Relaxed surfaces of BaAg8 (Cmcm)

Miller indices refer to the conventional cell with roughly a = 4.6 Å, b = 13.2 Å, c = 12.9 Å. A slab's termination, or an adsorbate's site, needn't be the most stable one. Unless it was free, the lattice is the bulk crystal's, which may come from another functional.

A (011) slab (48 Ag and 6 Ba atoms), relaxed in PBEsol:
54
Lattice="4.6205 0 0 0 18.3623 0 0 0 29.2552" pbc="T T F"
Ag 0 15.032 7.861
Ag 2.31 5.579 8.727
Ba 2.31 12.396 8.765
Ag 0 7.025 8.864
Ag 2.31 8.429 8.991
Ag 0 4.384 9.542
Ag 2.31 15.768 9.459
Ag 0 17.281 9.542
Ag 0 9.592 9.872
Ag 2.31 0.156 10.158
Ag 2.31 3.226 10.392
Ag 0 14.626 10.506
Ag 0 1.555 10.596
Ag 0 11.986 11.191
Ag 2.31 10.1 11.257
Ba 2.31 6.598 11.833
Ag 2.31 14.049 11.792
Ag 0 3.77 12.184
Ag 2.31 1.52 12.494
Ag 0 9.833 12.837
Ba 0 17.153 13.027
Ag 2.31 11.803 13.37
Ag 0 13.599 13.352
Ag 2.31 3.793 13.946
Ag 2.31 9.197 14.131
Ag 0 2.187 14.397
Ag 0 5.056 14.628
Ag 2.31 14.238 14.628
Ag 0 7.926 14.858
Ag 2.31 0.916 15.124
Ag 2.31 6.32 15.309
Ag 0 14.876 15.903
Ag 2.31 16.672 15.885
Ba 0 11.323 16.228
Ag 0 0.28 16.418
Ag 2.31 8.593 16.761
Ag 0 6.343 17.071
Ba 2.31 3.515 17.422
Ag 2.31 14.426 17.463
Ag 2.31 0.013 17.998
Ag 0 16.489 18.064
Ag 0 8.558 18.659
Ag 0 13.849 18.749
Ag 2.31 6.887 18.863
Ag 2.31 9.957 19.097
Ag 0 0.521 19.383
Ag 0 5.729 19.713
Ag 0 11.194 19.713
Ag 2.31 12.707 19.796
Ag 2.31 1.684 20.264
Ag 0 3.088 20.391
Ag 2.31 4.534 20.528
Ba 2.31 16.079 20.49
Ag 0 13.443 21.394

A (100) slab (80 Ag and 10 Ba atoms), relaxed in PBEsol:
90
Lattice="12.7626 0 0 0 13.2019 0 0 0 25.0411" pbc="T T F"
Ag 3.191 4.092 7.79
Ag 0.581 5.345 7.847
Ag 5.801 5.345 7.847
Ag 6.962 7.857 7.847
Ag 12.182 7.857 7.847
Ag 9.572 9.11 7.79
Ag 0 0 7.864
Ag 6.381 0 7.864
Ag 8.207 2.129 7.957
Ag 10.937 2.129 7.957
Ag 1.826 11.073 7.957
Ag 4.556 11.073 7.957
Ag 0.862 2.644 8.079
Ag 5.52 2.644 8.079
Ba 9.572 5.627 8.129
Ba 3.191 7.575 8.129
Ag 7.243 10.558 8.079
Ag 11.901 10.558 8.079
Ba 3.191 0.859 9.996
Ba 9.572 12.343 9.996
Ag 6.766 1.36 10.225
Ag 12.378 1.36 10.225
Ag 9.572 2.645 10.241
Ag 7.261 4.032 10.203
Ag 11.883 4.032 10.203
Ag 1.821 4.371 10.181
Ag 4.56 4.371 10.181
Ag 0 6.601 10.195
Ag 6.381 6.601 10.195
Ag 8.203 8.831 10.181
Ag 10.941 8.831 10.181
Ag 0.879 9.17 10.203
Ag 5.502 9.17 10.203
Ag 3.191 10.557 10.241
Ag 0.385 11.841 10.225
Ag 5.996 11.841 10.225
Ag 0 0 12.521
Ag 6.381 0 12.521
Ag 8.149 2.269 12.521
Ag 10.995 2.269 12.521
Ag 0.97 2.554 12.521
Ag 5.412 2.554 12.521
Ag 3.191 4.101 12.521
Ag 0.468 5.243 12.521
Ag 5.913 5.243 12.521
Ba 9.572 5.623 12.521
Ba 3.191 7.579 12.521
Ag 6.849 7.959 12.521
Ag 12.295 7.959 12.521
Ag 9.572 9.101 12.521
Ag 7.351 10.648 12.521
Ag 11.793 10.648 12.521
Ag 1.767 10.933 12.521
Ag 4.614 10.933 12.521
Ag 6.766 1.36 14.816
Ag 12.378 1.36 14.816
Ag 9.572 2.645 14.8
Ag 7.261 4.032 14.838
Ag 11.883 4.032 14.838
Ag 0 6.601 14.846
Ag 6.381 6.601 14.846
Ag 0.879 9.17 14.838
Ag 5.502 9.17 14.838
Ag 3.191 10.557 14.8
Ag 0.385 11.841 14.816
Ag 5.996 11.841 14.816
Ag 1.821 4.371 14.86
Ag 4.56 4.371 14.86
Ag 8.203 8.831 14.86
Ag 10.941 8.831 14.86
Ba 3.191 0.859 15.045
Ba 9.572 12.343 15.045
Ba 9.572 5.627 16.912
Ba 3.191 7.575 16.912
Ag 0.862 2.644 16.962
Ag 5.52 2.644 16.962
Ag 7.243 10.558 16.962
Ag 11.901 10.558 16.962
Ag 8.207 2.129 17.084
Ag 10.937 2.129 17.084
Ag 1.826 11.073 17.084
Ag 4.556 11.073 17.084
Ag 0 0 17.177
Ag 6.381 0 17.177
Ag 0.581 5.345 17.195
Ag 5.801 5.345 17.195
Ag 6.962 7.857 17.195
Ag 12.182 7.857 17.195
Ag 3.191 4.092 17.252
Ag 9.572 9.11 17.252

A (010) slab (32 Ag and 4 Ba atoms), relaxed in PBEsol:
36
Lattice="4.6205 0 0 0 12.7626 0 0 0 29.0019" pbc="T T F"
Ag 0 6.182 7.952
Ba 2.31 3.352 9.139
Ag 2.31 6.848 9.239
Ag 2.31 12.448 9.519
Ag 0 0.99 10.265
Ag 0 8.182 10.3
Ag 2.31 9.595 10.28
Ag 0 5.493 10.521
Ag 0 11.037 10.519
Ag 0 3.164 11.888
Ag 2.31 7.339 11.912
Ag 2.31 1.69 12.092
Ag 2.31 11.62 12.101
Ag 2.31 4.589 12.341
Ag 0 0.267 12.992
Ag 0 6.056 13.15
Ba 0 9.485 13.768
Ag 2.31 0.134 14.487
Ag 2.31 6.515 14.515
Ba 0 3.103 15.234
Ag 0 12.437 15.851
Ag 0 6.648 16.01
Ag 2.31 10.97 16.661
Ag 2.31 5.239 16.901
Ag 2.31 8.071 16.91
Ag 2.31 0.958 17.09
Ag 0 9.546 17.114
Ag 0 4.656 18.483
Ag 0 11.874 18.481
Ag 0 1.8 18.702
Ag 2.31 3.213 18.722
Ag 0 7.372 18.737
Ag 2.31 6.066 19.483
Ag 2.31 0.467 19.763
Ba 2.31 9.733 19.863
Ag 0 12.563 21.05

A (021) slab (32 Ag and 4 Ba atoms), relaxed in PBEsol with the first 13 atoms held:
36
Lattice="4.6205 0 0 2.3103 14.3686 0 0 0 26.7799" pbc="T T F"
Ba 2.31 9.313 11.687
Ag 4.621 12.075 12.119
Ag 4.621 6.065 12.352
Ag 4.621 0.055 12.585
Ba 2.31 2.817 13.017
Ag 2.31 6.344 13.763
Ag 2.31 12.13 14.062
Ag 4.621 8.07 14.191
Ag 4.621 13.775 14.24
Ag 4.621 10.753 14.47
Ag 4.621 5.539 15.208
Ag 4.621 0.397 15.283
Ag 2.31 9.624 15.359
Ag 4.62 3.457 8.064
Ag 2.31 4.985 8.224
Ag 2.311 10.49 8.646
Ag 2.31 7.67 8.725
Ag 4.62 9.032 8.762
Ag 4.621 6.283 9.313
Ag 4.62 11.683 9.44
Ag 2.31 2.598 9.5
Ag 4.62 1.277 10.097
Ag 2.31 12.737 10.425
Ag 2.31 0.016 10.725
Ag 4.62 3.919 10.709
Ag 2.311 5.675 10.922
Ag 2.31 4.404 16.203
Ag 2.311 1.335 16.34
Ag 4.621 2.988 16.291
Ag 2.309 7.113 16.437
Ag 4.62 8.805 16.831
Ba 4.621 12.341 17.252
Ag 4.622 0.947 18.065
Ag 2.31 9.31 18.171
Ag 2.312 2.864 18.522
Ba 4.62 5.583 18.499
